Relaxed point defects in MgZnSi2As4 (I-4)

Each is one defect in a periodic cell, named by the atoms that it adds and removes. Nearby atoms may have rearranged, and its site needn't be the most stable one. Unless it was free, the lattice is the bulk crystal's, which may come from another functional.

Na in place of one Zn atom (As24Mg6NaSi12Zn5, charge -1), relaxed in r2SCAN:
48
Lattice="2.8709 -8.6127 -5.4465 2.8709 8.6127 -5.4465 8.6127 -2.8709 5.4465" pbc="T T T"
Zn 5.746 -2.903 -8.194
Na 5.738 2.857 -8.18
As 7.123 -1.309 -6.877
As 4.362 -4.466 -6.831
As 4.227 1.157 -6.77
Si 5.782 -5.773 -5.463
Mg 8.6 -2.869 -5.464
Si 5.707 -0.047 -5.457
Mg 2.878 -2.879 -5.426
Si 11.435 0.039 -5.44
As 4.55 -7.245 -4.172
As 10.176 -1.408 -4.052
As 7.045 1.376 -4.101
As 4.479 4.348 -4.096
As 7.056 -4.354 -4.047
As 12.75 -4.37 -4.04
As 4.473 -1.424 -4.017
Si 5.746 -8.635 -2.769
Si 5.778 2.866 -2.772
Zn 8.565 -5.785 -2.714
Si 11.419 -2.933 -2.694
Si 5.801 -2.85 -2.686
Zn 2.89 0.006 -2.719
Zn 8.648 0.033 -2.746
Zn 8.612 5.773 -2.689
As 9.987 -9.875 -1.352
As 7.16 -7.338 -1.404
As 9.947 -4.233 -1.385
As 1.483 -1.56 -1.4
As 7.293 -1.53 -1.409
As 4.315 1.594 -1.429
As 10.014 1.604 -1.403
As 7.222 4.162 -1.4
As 4.382 -4.065 -1.326
Mg 5.765 -5.715 0.017
Si 8.618 -2.86 0.008
Si 2.922 -2.84 -0.01
Mg 5.744 -0.017 -0.013
Mg 11.483 0 -0.02
Si 8.595 2.855 -0.001
Mg 11.459 5.724 0
As 9.775 -7.107 1.331
As 7.281 -4.19 1.43
As 4.199 -1.49 1.426
As 9.92 -1.464 1.412
As 7.302 1.463 1.405
Si 8.585 -5.684 2.698
Si 8.602 -0.009 2.736

Na in place of one Zn atom (As24Mg6NaSi12Zn5, charge +1), relaxed in r2SCAN:
48
Lattice="2.8709 -8.6127 -5.4465 2.8709 8.6127 -5.4465 8.6127 -2.8709 5.4465" pbc="T T T"
Zn 5.73 -2.907 -8.204
Si 8.619 -0.003 -8.164
Na 5.712 2.709 -7.891
As 7.09 -1.3 -6.897
As 4.366 -4.446 -6.839
As 4.005 1.019 -6.575
Si 5.784 -5.731 -5.455
Mg 8.569 -2.862 -5.484
Mg 2.874 -2.938 -5.384
Si 5.714 -0.076 -5.429
Si 11.479 0.016 -5.418
Mg 8.644 2.856 -5.403
As 4.563 -7.21 -4.132
As 12.777 -4.369 -4.069
As 10.169 -1.432 -4.064
As 7.009 1.371 -4.077
As 4.486 4.383 -4.101
As 7.08 -4.356 -4.028
As 4.457 -1.454 -3.991
Zn 8.669 0.053 -2.775
Si 5.751 2.896 -2.768
Zn 8.565 -5.828 -2.725
Si 11.379 -2.997 -2.742
Si 5.854 -2.842 -2.675
Zn 2.923 0.016 -2.713
As 10.008 -9.871 -1.38
As 7.195 -7.344 -1.363
As 9.939 -4.287 -1.377
As 1.495 -1.527 -1.414
As 7.335 -1.508 -1.42
As 4.307 1.605 -1.421
As 9.983 1.645 -1.439
As 7.212 4.197 -1.426
As 4.42 -4.017 -1.283
Mg 11.465 -11.465 -0.001
Si 8.649 -2.862 -0.022
Si 2.905 -2.782 0.008
Mg 5.77 0.014 -0.029
Mg 11.433 0.124 -0.003
Si 8.573 2.893 -0.019
As 9.83 -7.195 1.449
As 7.287 -4.173 1.394
As 9.955 -1.492 1.408
As 4.205 -1.433 1.412
As 7.325 1.47 1.392
Si 8.6 -5.671 2.698
Zn 5.751 -2.82 2.749
Si 8.627 0.008 2.721

Na in place of one Zn atom (As24Mg6NaSi12Zn5, atomic moments summing to 0.5 μB), relaxed in r2SCAN:
48
Lattice="2.8709 -8.6127 -5.4465 2.8709 8.6127 -5.4465 8.6127 -2.8709 5.4465" pbc="T T T"
Zn 5.758 -2.907 -8.177
As 7.128 -1.308 -6.866
As 4.379 -4.486 -6.828
As 4.255 1.207 -6.792
Si 5.815 -5.785 -5.476
Mg 2.954 -2.843 -5.461
Si 5.736 -0.007 -5.463
Mg 8.601 -2.859 -5.445
Mg 14.292 -2.9 -5.415
Si 11.405 0.021 -5.45
Mg 2.882 2.853 -5.42
As 4.612 -7.307 -4.214
As 7.068 1.397 -4.089
As 4.485 4.353 -4.076
As 7.055 -4.361 -4.044
As 12.747 -4.381 -4.002
As 4.495 -1.388 -4.032
As 10.176 -1.401 -4.018
Na 2.818 -5.769 -2.943
Si 5.771 -8.67 -2.755
Si 5.792 2.877 -2.759
Zn 8.569 -5.799 -2.726
Si 5.793 -2.853 -2.695
Si 11.433 -2.929 -2.661
Zn 2.902 0.007 -2.721
Zn 8.642 0.037 -2.735
Si 11.426 2.941 -2.658
Zn 8.615 5.748 -2.655
As 7.15 -7.323 -1.411
As 9.928 -4.234 -1.38
As 4.284 -4.074 -1.419
As 7.286 -1.552 -1.408
As 1.488 -1.531 -1.376
As 4.338 1.581 -1.442
As 10.005 1.574 -1.354
As 7.227 4.162 -1.368
As 9.993 -9.877 -1.338
Mg 5.708 -5.694 -0.04
Si 8.609 -2.872 0.031
Si 2.915 -2.839 0.009
Mg 5.758 -0.02 -0.016
Si 8.594 2.853 0.033
As 9.695 -6.97 1.223
As 7.257 -4.225 1.416
As 4.238 -1.51 1.425
As 9.91 -1.482 1.428
As 7.304 1.449 1.418
Si 8.608 -0.015 2.747
